Relaxed point defects in YNiZn (P-62m)

Each is one defect in a periodic cell, named by the atoms that it adds and removes. Nearby atoms may have rearranged, and its site needn't be the most stable one. Unless it was free, the lattice is the bulk crystal's, which may come from another functional.

One Y vacancy (Ni18Y17Zn18), relaxed in r2SCAN:
53
Lattice="3.4964 -6.0559 7.4885 -6.9928 0 7.4885 -3.4964 -6.0559 -7.4885" pbc="T T T"
Zn -2.71 -7.404 -5.611
Zn -5.197 -6.056 -5.55
Zn -2.71 -4.707 -5.611
Ni -3.494 -6.056 -3.678
Zn -2.644 -7.547 -1.849
Zn -5.114 -6.056 -1.846
Zn -2.644 -4.564 -1.849
Y -1.446 -9.66 0
Y -5.013 -8.474 0.01
Ni -8.73 -6.056 0
Ni -3.418 -6.056 0
Y -0.576 -6.056 0.019
Y -5.013 -3.638 0.01
Y -1.446 -2.452 0
Ni -7.164 -7.314 1.403
Ni -7.164 -4.797 1.403
Ni -3.521 -10.072 1.84
Ni 0.004 -8.172 1.845
Ni 0.004 -3.939 1.845
Ni -3.521 -2.039 1.84
Zn -2.669 -7.531 1.882
Zn -5.075 -6.056 1.909
Zn -2.669 -4.58 1.882
Y -0.62 -6.056 3.7
Y -1.474 -9.633 3.777
Y -4.953 -8.568 3.772
Y -7.577 -6.056 3.846
Ni -3.488 -6.056 3.786
Y -4.953 -3.543 3.772
Y -1.474 -2.478 3.777
Zn 1.785 -6.056 5.496
Zn -6.216 -10.763 5.602
Ni 0 -8.088 5.627
Ni 0 -4.023 5.627
Zn -6.216 -1.349 5.602
Ni -6.971 -8.175 5.661
Zn -2.624 -7.467 5.652
Zn -5.139 -6.056 5.675
Zn -2.624 -4.644 5.652
Ni -6.971 -3.936 5.661
Ni -3.685 -10.828 6.098
Ni -3.685 -1.283 6.098
Y -4.912 -8.699 7.495
Ni -3.517 -6.056 7.514
Y -0.608 -6.056 7.458
Y -4.912 -3.413 7.495
Zn -2.598 -7.485 9.318
Zn -5.188 -6.056 9.316
Zn -2.598 -4.626 9.318
Ni -3.512 -6.056 11.135
Y -4.917 -8.585 11.184
Y -0.617 -6.056 11.185
Y -4.917 -3.526 11.184

One Ni vacancy (Ni17Y18Zn18), relaxed in r2SCAN:
53
Lattice="3.4964 -6.0559 7.4885 -6.9928 0 7.4885 -3.4964 -6.0559 -7.4885" pbc="T T T"
Zn -2.655 -7.524 -5.615
Zn -5.165 -6.033 -5.616
Ni -3.5 -6.041 -3.741
Zn -2.663 -7.504 -1.873
Zn -5.169 -6.053 -1.877
Zn -2.658 -4.596 -1.867
Ni -0.006 -12.102 -0.006
Y -1.438 -9.626 -0.011
Y -4.939 -8.546 -0.018
Y -7.611 -6.06 -0.018
Ni -3.485 -6.056 -0.006
Y -0.624 -6.054 -0.011
Y -4.942 -3.575 0.016
Y -1.426 -2.493 0.016
Ni -3.464 -10.049 1.872
Ni -6.993 -8.075 1.887
Zn -2.774 -7.497 1.87
Zn -5.188 -6.05 1.874
Zn -9.602 -4.71 1.87
Zn -2.642 -4.622 1.872
Ni 0.022 -4.087 1.872
Ni -7.047 -4.032 1.872
Ni -3.496 -2.019 1.863
Ni -3.482 -6.06 3.748
Y -4.935 -3.571 3.732
Y -1.432 -2.488 3.732
Y -1.436 -9.626 3.757
Y -4.93 -8.552 3.761
Y -0.625 -6.055 3.757
Y -7.611 -6.049 3.761
Zn -6.155 -10.666 5.616
Ni -3.489 -10.086 5.618
Ni -6.993 -8.075 5.632
Ni 0 -8.075 5.612
Zn -2.651 -7.513 5.621
Zn -5.167 -6.053 5.616
Zn 1.812 -6.06 5.621
Zn -2.657 -4.609 5.611
Ni -7.002 -4.035 5.618
Ni 0.002 -4.047 5.618
Ni -3.496 -2.019 5.604
Zn -6.159 -1.45 5.611
Y -4.931 -8.545 7.478
Ni -3.502 -6.066 7.483
Y -0.625 -6.044 7.504
Y -4.932 -3.562 7.47
Zn -2.682 -7.513 9.361
Zn -5.106 -5.961 9.358
Zn -2.646 -4.594 9.362
Y -4.931 -8.543 11.246
Ni -3.507 -6.066 11.236
Y -0.625 -6.052 11.221
Y -4.942 -3.567 11.25

One Zn vacancy (Ni18Y18Zn17), relaxed in r2SCAN:
53
Lattice="3.4964 -6.0559 7.4885 -6.9928 0 7.4885 -3.4964 -6.0559 -7.4885" pbc="T T T"
Zn -2.647 -7.5 -5.627
Zn -5.209 -6.051 -5.626
Ni -3.486 -6.047 -3.78
Zn -2.665 -7.481 -1.905
Zn -5.172 -6.058 -1.903
Zn -2.669 -4.609 -1.879
Y -1.458 -9.618 -0.024
Y -4.94 -8.5 0.002
Ni -10.473 -6.052 -0.006
Y -0.65 -6.053 0.003
Y -7.583 -6.047 0.011
Ni -3.521 -6.049 -0.018
Y -4.957 -3.626 0.038
Y -1.465 -2.476 0.015
Zn 0.714 -10.651 1.857
Ni -3.516 -10.084 1.887
Ni -0.015 -8.097 1.874
Ni -6.937 -7.982 1.872
Zn -2.686 -7.489 1.879
Ni -4.977 -6.211 1.879
Zn -2.706 -4.632 1.877
Ni -0.047 -4.039 1.862
Ni -3.575 -2.02 1.869
Y -4.947 -8.495 3.745
Y -7.588 -6.035 3.716
Y -4.957 -3.616 3.718
Y -1.459 -2.481 3.718
Y -1.45 -9.619 3.766
Ni -3.519 -6.047 3.776
Y -0.645 -6.049 3.758
Zn -6.163 -10.652 5.612
Ni -3.505 -10.079 5.642
Ni -7.006 -8.05 5.614
Ni -0.028 -8.099 5.641
Zn 1.811 -6.048 5.614
Zn -2.683 -4.593 5.629
Ni -7.003 -4.029 5.599
Ni -0.018 -4.013 5.609
Ni -3.522 -2.031 5.602
Zn -6.156 -1.458 5.612
Zn -2.671 -7.508 5.654
Zn -5.193 -6.042 5.65
Y -4.963 -8.53 7.486
Ni -3.527 -6.049 7.518
Y -0.636 -6.045 7.47
Y -4.934 -3.544 7.512
Zn -2.626 -7.413 9.364
Zn -5.208 -6.063 9.369
Zn -2.656 -4.567 9.369
Ni -3.521 -6.056 11.223
Y -4.943 -3.548 11.213
Y -4.967 -8.527 11.257
Y -0.634 -6.058 11.256
